Relaxed surfaces of CrB (I41/amd)

Miller indices refer to the conventional cell with roughly a = 2.9 Å, c = 15.5 Å. A slab's termination, or an adsorbate's site, needn't be the most stable one. Unless it was free, the lattice is the bulk crystal's, which may come from another functional.

A (001) slab with B4 beyond the crystal's formula (16 B and 12 Cr atoms), relaxed in PBEsol:
28
Lattice="2.8927 0 0 0 5.7855 0 0 0 28.7974" pbc="T T F"
B 2.17 2.893 7.76
B 0.723 2.893 8.314
Cr 2.17 1.512 9.419
Cr 2.17 4.274 9.419
B 0.723 0 9.936
B 0.723 2.893 10.104
B 0.723 1.42 11.018
B 0.723 4.365 11.018
Cr 2.17 0 11.639
Cr 2.17 2.893 11.667
Cr 0.723 1.445 13.265
Cr 0.723 4.341 13.265
B 2.17 0 13.887
B 2.17 2.893 13.893
B 0.723 0 14.91
B 0.723 2.893 14.904
Cr 2.17 1.445 15.532
Cr 2.17 4.341 15.532
Cr 0.723 2.893 17.131
Cr 0.723 0 17.158
B 2.17 1.42 17.779
B 2.17 4.365 17.779
B 2.17 2.893 18.694
B 2.17 0 18.861
Cr 0.723 1.512 19.378
Cr 0.723 4.274 19.378
B 2.17 2.893 20.483
B 0.723 2.893 21.038

A (001) slab (6 B and 6 Cr atoms), relaxed in PBEsol:
12
Lattice="2.8927 0 0 0 2.8927 0 0 0 24.3028" pbc="T T F"
Cr 0 2.17 7.244
B 1.446 0.723 7.7
B 1.446 2.17 8.749
Cr 0 0.723 9.414
Cr 1.446 2.17 11.011
B 0 0.723 11.644
B 1.446 0.723 12.659
Cr 0 2.17 13.292
Cr 1.446 0.723 14.889
B 0 2.17 15.554
B 0 0.723 16.603
Cr 1.446 2.17 17.059

A (001) slab with B2 beyond the crystal's formula (12 B and 10 Cr atoms), relaxed in PBEsol:
22
Lattice="2.8927 0 0 0 5.7855 0 0 0 24.3028" pbc="T T F"
Cr 2.17 4.339 7.306
B 0.723 2.897 7.807
B 0.723 5.781 7.807
B 0.723 1.446 8.716
B 0.723 4.339 8.833
Cr 2.17 0.048 9.397
Cr 2.17 2.845 9.397
Cr 0.723 1.446 11
Cr 0.723 4.339 11.028
B 2.17 0.004 11.646
B 2.17 2.889 11.646
B 0.723 0.004 12.656
B 0.723 2.889 12.656
Cr 2.17 1.446 13.303
Cr 2.17 4.339 13.275
Cr 0.723 0.048 14.905
Cr 0.723 2.845 14.905
B 2.17 4.339 15.47
B 2.17 1.446 15.586
B 2.17 2.897 16.495
B 2.17 5.781 16.495
Cr 0.723 4.339 16.996

A (001) slab with Cr2 beyond the crystal's formula (6 B and 8 Cr atoms), relaxed in PBEsol:
14
Lattice="2.8927 0 0 0 2.8927 0 0 0 27.5629" pbc="T T F"
Cr 0 2.17 7.314
Cr 1.446 0.723 8.667
B 0 2.17 9.408
B 0 0.723 10.404
Cr 1.446 2.17 11.027
Cr 0 0.723 12.654
B 1.446 2.17 13.277
B 0 2.17 14.286
Cr 1.446 0.723 14.909
Cr 0 2.17 16.536
B 1.446 0.723 17.159
B 1.446 2.17 18.155
Cr 0 0.723 18.896
Cr 1.446 2.17 20.249
